Relaxed structures: P4/nmm PrOI(001) on I-42d CuInS2(110)

8 cells of PrOI(001) on 3 of CuInS2(110), with [1-10] along [001]; the film is strained by +0.4% and −4.4% in the plane and +4.4% along its normal. The learned potential PET-MAD placed the film on the substrate, for up to three pairs of terminations. DFT then relaxed up to 6 Å on each side of the interface, with the rest of the substrate held and the rest of the film rigid, and the same atoms of each slab alone.

The interface (36 Cu, 32 I, 36 In, 32 O, 32 Pr and 72 S atoms), relaxed in r2SCAN+rVV10:
240
Lattice="-9.0945 6.3681 0 -2.1414 -12.7362 0 0 0 56" pbc="T T F"
S -10.19 -2.599 7.464
S -3.413 -2.599 7.464
S -5.731 3.769 7.464
S -3.217 -11.893 7.587
S -5.534 -5.525 7.587
S -7.852 0.843 7.587
In -7.569 -6.739 8.196
In -9.886 -0.371 8.196
In -3.109 -0.371 8.196
Cu -2.995 -9.752 8.264
Cu -5.313 -3.384 8.264
Cu -7.631 2.984 8.264
Cu -6.86 -9.424 9.445
Cu -9.178 -3.056 9.445
Cu -2.401 -3.056 9.445
S -4.576 -8.82 9.533
S -6.894 -2.452 9.533
S -9.212 3.916 9.533
In -11.169 -6.338 9.613
In -4.392 -6.338 9.613
In -6.71 0.03 9.613
S -8.906 -5.392 9.753
S -2.13 -5.392 9.753
S -4.447 0.976 9.753
S -7.78 -8.672 11.438
S -10.098 -2.304 11.438
S -3.321 -2.304 11.438
In -3.325 -9.557 11.547
Cu -7.829 -6.369 11.547
In -5.642 -3.189 11.547
Cu -10.147 -0.001 11.547
Cu -3.37 -0.001 11.547
In -7.96 3.179 11.547
S -5.645 -5.664 11.672
S -7.963 0.704 11.672
S -1.186 0.704 11.672
S -9.049 -5.665 13.384
S -2.272 -5.665 13.384
S -4.59 0.704 13.384
Cu -4.459 -6.368 13.497
In -9.006 -3.184 13.497
In -2.229 -3.184 13.497
Cu -6.777 0 13.497
Cu 0 0 13.497
In -4.547 3.184 13.497
S -4.372 -8.664 13.61
S -6.69 -2.296 13.61
S -9.008 4.072 13.61
S -3.213 -11.848 15.328
S -5.531 -5.48 15.328
S -7.849 0.888 15.328
Cu -3.3 -9.552 15.441
In -7.847 -6.368 15.441
In -1.071 -6.368 15.441
Cu -5.618 -3.184 15.441
In -3.388 0 15.441
Cu -7.936 3.184 15.441
S -10.208 -2.481 15.553
S -3.431 -2.48 15.553
S -5.749 3.888 15.553
S -4.502 -8.849 17.271
S -6.819 -2.481 17.271
S -9.137 3.888 17.271
In -4.459 -6.368 17.384
Cu -9.006 -3.184 17.384
Cu -2.229 -3.184 17.384
In -6.777 0 17.384
In 0 0 17.384
Cu -4.547 3.184 17.384
S -8.919 -5.48 17.497
S -2.143 -5.48 17.497
S -4.46 0.888 17.497
S -7.761 -8.664 19.215
S -10.078 -2.296 19.215
S -3.302 -2.296 19.215
In -3.3 -9.552 19.328
Cu -7.847 -6.368 19.328
Cu -1.071 -6.368 19.328
In -5.618 -3.184 19.328
Cu -3.388 0 19.328
In -7.936 3.184 19.328
S -5.661 -5.665 19.44
S -7.978 0.704 19.44
S -1.202 0.704 19.44
S -9.049 -5.665 21.158
S -2.272 -5.665 21.158
S -4.59 0.704 21.158
Cu -4.459 -6.368 21.271
In -9.006 -3.184 21.271
In -2.229 -3.184 21.271
Cu -6.777 0 21.271
Cu 0 0 21.271
In -4.547 3.184 21.271
S -4.372 -8.664 21.384
S -6.69 -2.296 21.384
S -9.008 4.072 21.384
S -3.213 -11.848 23.102
S -5.531 -5.48 23.102
S -7.849 0.888 23.102
Cu -3.3 -9.552 23.215
In -7.847 -6.368 23.215
In -1.071 -6.368 23.215
Cu -5.618 -3.184 23.215
In -3.388 0 23.215
Cu -7.936 3.184 23.215
S -10.208 -2.481 23.327
S -3.431 -2.48 23.327
S -5.749 3.888 23.327
S -4.501 -8.847 25.028
S -6.806 -2.491 25.049
S -9.135 3.882 25.029
Cu -6.691 -9.544 25.172
In -4.477 -6.371 25.161
Cu -9.007 -3.169 25.175
Cu -2.233 -3.18 25.172
In -6.798 -0.013 25.158
In -0.011 -0.008 25.156
S -8.931 -5.475 25.273
S -2.154 -5.487 25.288
S -4.484 0.886 25.27
S -7.761 -8.574 26.966
S -10.075 -2.225 26.984
S -3.282 -2.24 26.995
In -3.267 -9.527 27.086
In -5.566 -3.159 27.114
S -1.307 0.733 27.15
In -7.889 3.206 27.081
S -5.714 -5.642 27.199
Cu -3.543 0.079 27.236
S -8.047 0.721 27.186
Cu -7.967 -6.254 27.252
Cu -1.212 -6.266 27.278
Cu -4.152 -6.546 28.505
Cu -6.511 -0.218 28.499
Cu -8.87 6.185 28.454
In -1.961 -3.57 28.598
In -8.754 -3.529 28.602
In -4.345 2.882 28.636
S -4.397 -8.697 29.112
S -9.017 4.051 29.105
S -9.082 -5.805 29.168
S -6.683 -2.352 29.166
S -4.583 0.591 29.171
S -2.218 -5.832 29.26
I -8.433 -1.372 32.449
I -0.528 0.223 32.425
I -5.07 3.413 32.378
I -3.243 -8.518 32.519
I -7.784 -5.33 32.523
I -3.883 -4.538 32.47
I -4.479 -0.608 32.527
I -9.028 2.582 32.5
Pr -5.538 -6.936 34.401
Pr -1.597 -6.146 34.398
Pr -10.088 -3.757 34.402
Pr -6.143 -2.962 34.402
Pr -2.199 -2.168 34.403
Pr -6.747 1.013 34.397
Pr -2.795 1.811 34.392
Pr -7.35 5.002 34.39
O -2.969 -10.527 35.614
O -5.245 -8.935 35.606
O -7.516 -7.345 35.606
O -3.57 -6.543 35.618
O -9.79 -5.752 35.611
O -5.841 -4.953 35.624
O -1.897 -4.156 35.618
O -8.118 -3.358 35.621
O -4.17 -2.564 35.626
O -10.389 -1.767 35.62
O -6.447 -0.969 35.618
O -2.496 -0.173 35.615
O -8.717 0.62 35.615
O -4.772 1.421 35.604
O -7.042 3.01 35.602
O -9.316 4.603 35.611
Pr -3.268 -8.534 36.832
Pr -7.816 -5.35 36.832
Pr -3.87 -4.554 36.832
Pr -8.417 -1.37 36.832
Pr -4.471 -0.574 36.832
Pr -0.526 0.223 36.832
Pr -9.018 2.611 36.832
Pr -5.073 3.406 36.832
I -5.542 -6.943 38.756
I -1.597 -6.146 38.756
I -10.089 -3.759 38.756
I -6.144 -2.963 38.756
I -2.198 -2.167 38.756
I -6.745 1.018 38.756
I -2.799 1.814 38.756
I -7.347 4.998 38.756
I -3.269 -8.534 42.123
I -7.816 -5.35 42.123
I -3.871 -4.554 42.123
I -8.418 -1.37 42.123
I -4.472 -0.574 42.123
I -0.526 0.222 42.123
I -9.019 2.61 42.123
I -5.074 3.406 42.123
Pr -5.542 -6.942 44.048
Pr -1.597 -6.146 44.048
Pr -10.09 -3.758 44.048
Pr -6.144 -2.962 44.048
Pr -2.198 -2.166 44.048
Pr -6.745 1.018 44.048
Pr -2.8 1.814 44.048
Pr -7.347 4.998 44.048
O -2.97 -10.528 45.296
O -5.243 -8.933 45.3
O -7.517 -7.344 45.296
O -3.571 -6.548 45.296
O -9.79 -5.749 45.3
O -5.844 -4.953 45.3
O -1.899 -4.157 45.3
O -8.118 -3.364 45.296
O -4.173 -2.568 45.296
O -10.392 -1.769 45.3
O -6.446 -0.973 45.3
O -2.5 -0.177 45.3
O -8.72 0.617 45.296
O -4.774 1.413 45.296
O -7.047 3.007 45.3
O -9.321 4.597 45.296
Pr -3.274 -8.538 46.542
Pr -7.821 -5.354 46.542
Pr -3.875 -4.558 46.542
Pr -8.423 -1.374 46.542
Pr -4.477 -0.578 46.542
Pr -0.531 0.218 46.542
Pr -9.024 2.606 46.542
Pr -5.078 3.402 46.542
I -5.546 -6.944 48.51
I -1.601 -6.148 48.51
I -10.094 -3.76 48.51
I -6.148 -2.964 48.51
I -2.202 -2.168 48.51
I -6.749 1.016 48.51
I -2.804 1.812 48.51
I -7.351 4.996 48.51

The strained slab of P4/nmm PrOI(001) alone (32 I, 32 O and 32 Pr atoms), relaxed in r2SCAN+rVV10:
96
Lattice="-9.0945 6.3681 0 -2.1414 -12.7362 0 0 0 30.24" pbc="T T F"
I -3.277 -8.526 7.153
I -7.825 -5.342 7.153
I -3.879 -4.546 7.153
I -8.426 -1.362 7.153
I -4.48 -0.566 7.153
I -0.534 0.23 7.153
I -9.027 2.618 7.153
I -5.082 3.414 7.153
Pr -5.551 -6.934 9.079
Pr -1.605 -6.138 9.079
Pr -10.098 -3.75 9.078
Pr -6.152 -2.954 9.078
Pr -2.207 -2.158 9.078
Pr -6.754 1.026 9.078
Pr -2.808 1.822 9.078
Pr -7.355 5.006 9.078
O -2.976 -10.516 10.296
O -5.25 -8.924 10.296
O -7.524 -7.332 10.296
O -3.578 -6.536 10.296
O -9.797 -5.74 10.296
O -5.852 -4.944 10.296
O -1.906 -4.148 10.296
O -8.125 -3.352 10.296
O -4.179 -2.556 10.296
O -10.399 -1.76 10.296
O -6.453 -0.964 10.296
O -2.507 -0.168 10.296
O -8.727 0.628 10.296
O -4.781 1.424 10.296
O -7.055 3.016 10.296
O -9.328 4.608 10.296
Pr -3.277 -8.526 11.513
Pr -7.824 -5.342 11.513
Pr -3.879 -4.546 11.513
Pr -8.426 -1.362 11.513
Pr -4.48 -0.566 11.513
Pr -0.534 0.23 11.513
Pr -9.027 2.619 11.513
Pr -5.082 3.415 11.513
I -5.551 -6.935 13.436
I -1.605 -6.138 13.436
I -10.098 -3.75 13.436
I -6.153 -2.954 13.436
I -2.207 -2.158 13.436
I -6.754 1.026 13.436
I -2.808 1.822 13.436
I -7.355 5.006 13.436
I -3.278 -8.526 16.804
I -7.825 -5.342 16.804
I -3.879 -4.546 16.804
I -8.427 -1.362 16.804
I -4.481 -0.566 16.804
I -0.535 0.23 16.804
I -9.028 2.618 16.804
I -5.082 3.414 16.804
Pr -5.551 -6.934 18.729
Pr -1.605 -6.138 18.729
Pr -10.098 -3.75 18.729
Pr -6.153 -2.954 18.729
Pr -2.207 -2.158 18.729
Pr -6.754 1.026 18.729
Pr -2.808 1.822 18.729
Pr -7.356 5.006 18.729
O -2.979 -10.52 19.977
O -5.252 -8.925 19.98
O -7.526 -7.336 19.977
O -3.58 -6.54 19.977
O -9.799 -5.741 19.98
O -5.853 -4.945 19.98
O -1.907 -4.149 19.98
O -8.127 -3.356 19.977
O -4.181 -2.56 19.977
O -10.4 -1.761 19.98
O -6.454 -0.965 19.98
O -2.509 -0.169 19.98
O -8.729 0.625 19.977
O -4.783 1.421 19.977
O -7.056 3.015 19.98
O -9.33 4.605 19.977
Pr -3.283 -8.53 21.223
Pr -7.83 -5.346 21.223
Pr -3.884 -4.55 21.223
Pr -8.431 -1.366 21.223
Pr -4.486 -0.57 21.223
Pr -0.54 0.226 21.223
Pr -9.033 2.614 21.223
Pr -5.087 3.41 21.223
I -5.555 -6.936 23.191
I -1.609 -6.14 23.191
I -10.102 -3.752 23.191
I -6.157 -2.956 23.191
I -2.211 -2.16 23.191
I -6.758 1.024 23.191
I -2.812 1.82 23.191
I -7.36 5.004 23.191
